Relaxed structures: I41/amd TbVO4(100) on P63/mmc GaS(0001)

1 cell of TbVO4(100) on 4 of GaS(0001), with [001] along [1-100]; the film is strained by +0.4% and −1.5% in the plane and +0.6% along its normal. The learned potential PET-MAD placed the film on the substrate, for up to three pairs of terminations. DFT then relaxed up to 6 Å on each side of the interface, with the rest of the substrate held and the rest of the film rigid, and the same atoms of each slab alone.

The interface (24 Ga, 48 O, 24 S, 12 Tb and 12 V atoms), relaxed in r2SCAN+rVV10:
120
Lattice="0 6.198 0 -7.1568 0 0 0 0 56" pbc="T T F"
S -3.578 2.069 6.641
S 0 2.069 6.641
S -5.368 5.168 6.641
S -1.789 5.168 6.641
Ga -5.368 1.036 7.722
Ga -1.789 1.036 7.722
Ga -3.579 4.135 7.722
Ga 0 4.135 7.722
Ga -5.366 1.032 10.167
Ga -1.787 1.032 10.167
Ga -7.155 4.131 10.167
Ga -3.576 4.131 10.167
S -3.578 2.066 11.244
S 0 2.066 11.244
S -5.368 5.165 11.244
S -1.789 5.165 11.244
S -5.368 1.033 14.395
S -1.789 1.033 14.395
S -3.578 4.132 14.395
S 0 4.132 14.395
Ga -3.578 2.066 15.468
Ga 0 2.066 15.468
Ga -5.368 5.165 15.468
Ga -1.789 5.165 15.468
Ga -3.578 2.066 17.905
Ga 0 2.066 17.905
Ga -5.368 5.165 17.905
Ga -1.789 5.165 17.905
S -5.368 1.033 18.979
S -1.789 1.033 18.979
S -3.578 4.132 18.979
S 0 4.132 18.979
S -3.578 2.066 22.13
S 0 2.066 22.13
S -5.368 5.165 22.13
S -1.789 5.165 22.13
Ga -5.368 1.042 23.214
Ga -1.789 1.042 23.214
Ga -3.578 4.127 23.194
Ga 0 4.126 23.189
Ga -7.155 4.149 25.608
Ga -3.577 4.15 25.616
Ga -5.369 1.042 25.669
Ga -1.785 1.042 25.669
S -5.371 5.156 26.668
S -1.782 5.156 26.668
S -7.156 2.097 26.753
S -3.577 2.095 26.752
O -3.576 5.208 28.998
O -7.156 5.973 28.974
O -4.889 1.27 30.142
O -2.264 1.27 30.144
O -5.844 3.71 30.111
O -1.309 3.71 30.114
V -3.577 0.149 30.204
V -7.155 4.833 30.181
Tb -7.155 1.704 30.262
Tb -3.577 3.274 30.282
O -3.578 5.298 31.57
O -7.153 5.873 31.554
O -7.152 2.177 32.486
O -3.577 2.799 32.493
Tb -7.154 0.157 33.794
O -4.892 0.64 33.824
O -2.258 0.639 33.817
V -3.575 1.714 33.813
V -7.154 3.261 33.808
O -5.838 4.336 33.818
O -1.313 4.338 33.812
Tb -3.575 4.818 33.802
O -0.003 2.186 35.126
O -3.569 2.793 35.125
O -3.574 5.28 36.065
O -7.154 5.893 36.066
V -3.569 0.162 37.387
O -4.888 1.234 37.384
O -2.258 1.257 37.389
Tb -7.153 1.715 37.388
Tb -3.578 3.262 37.389
O -5.841 3.743 37.385
O -1.315 3.721 37.392
V -0.004 4.816 37.389
O -3.582 5.285 38.712
O -7.147 5.892 38.711
O -7.152 2.181 39.651
O -3.576 2.794 39.651
Tb -7.156 0.163 40.974
O -4.893 0.622 40.978
O -2.263 0.644 40.971
V -3.582 1.717 40.974
V -7.147 3.261 40.973
O -1.309 4.333 40.97
O -5.837 4.356 40.975
Tb -3.575 4.814 40.974
O -0.003 2.186 42.298
O -3.569 2.793 42.297
O -3.574 5.28 43.237
O -7.154 5.893 43.237
V -3.576 0.168 44.543
O -4.892 1.242 44.53
O -2.259 1.243 44.538
O -5.838 3.733 44.534
O -1.314 3.737 44.54
V -7.153 4.811 44.545
Tb -7.154 1.723 44.564
Tb -3.577 3.256 44.562
O -3.581 5.271 45.857
O -7.149 5.906 45.857
O -7.147 2.206 46.799
O -3.58 2.769 46.797
Tb -7.156 0.193 48.042
Tb -3.578 4.779 48.04
O -4.882 0.597 48.235
O -2.27 0.594 48.23
V -3.575 1.726 48.181
V -7.155 3.248 48.184
O -5.849 4.38 48.241
O -1.304 4.379 48.231
O -0.005 2.09 49.371
O -3.574 2.883 49.37

The strained slab of I41/amd TbVO4(100) alone (48 O, 12 Tb and 12 V atoms), relaxed in r2SCAN+rVV10:
72
Lattice="0 6.198 0 -7.1568 0 0 0 0 33.6" pbc="T T F"
O -3.574 5.206 6.584
O -7.152 5.988 6.585
O -4.881 1.284 7.736
O -2.265 1.285 7.735
O -5.844 3.712 7.736
O -1.303 3.713 7.738
V -3.573 0.155 7.781
V -7.151 4.842 7.782
Tb -7.152 1.7 7.917
Tb -3.573 3.296 7.916
O -3.574 5.318 9.166
O -7.15 5.878 9.167
O -7.15 2.18 10.118
O -3.574 2.817 10.118
Tb -7.151 0.164 11.414
O -2.256 0.649 11.435
O -4.889 0.651 11.441
V -3.571 1.725 11.433
V -7.152 3.273 11.433
O -5.834 4.347 11.441
O -1.311 4.348 11.435
Tb -3.572 4.833 11.413
O 0 2.196 12.745
O -3.566 2.803 12.744
O -3.57 5.29 13.684
O -7.151 5.903 13.685
V -3.565 0.171 15.006
O -4.884 1.244 15.003
O -2.255 1.266 15.009
Tb -7.15 1.724 15.007
Tb -3.574 3.272 15.008
O -1.312 3.73 15.011
O -5.838 3.753 15.004
V -0.001 4.825 15.008
O -3.578 5.295 16.331
O -7.144 5.902 16.33
O -7.149 2.191 17.27
O -3.573 2.804 17.27
Tb -7.153 0.173 18.594
O -4.89 0.631 18.597
O -2.26 0.654 18.59
V -3.579 1.726 18.594
V -7.144 3.27 18.592
O -1.306 4.343 18.589
O -5.833 4.365 18.595
Tb -3.571 4.823 18.593
O 0 2.196 19.917
O -3.566 2.803 19.916
O -3.57 5.29 20.856
O -7.151 5.903 20.856
O -4.889 1.252 22.149
V -3.572 0.177 22.162
O -2.256 1.252 22.157
Tb -7.15 1.732 22.183
Tb -3.574 3.265 22.181
O -5.835 3.743 22.153
O -1.311 3.746 22.159
V -7.15 4.82 22.164
O -3.578 5.281 23.476
O -7.146 5.916 23.476
O -7.144 2.215 24.418
O -3.577 2.779 24.416
Tb -7.153 0.202 25.661
Tb -3.575 4.788 25.659
O -2.267 0.603 25.849
V -3.572 1.736 25.8
V -7.152 3.257 25.803
O -1.301 4.388 25.85
O -4.879 0.606 25.854
O -5.846 4.39 25.86
O -0.002 2.099 26.99
O -3.571 2.892 26.989
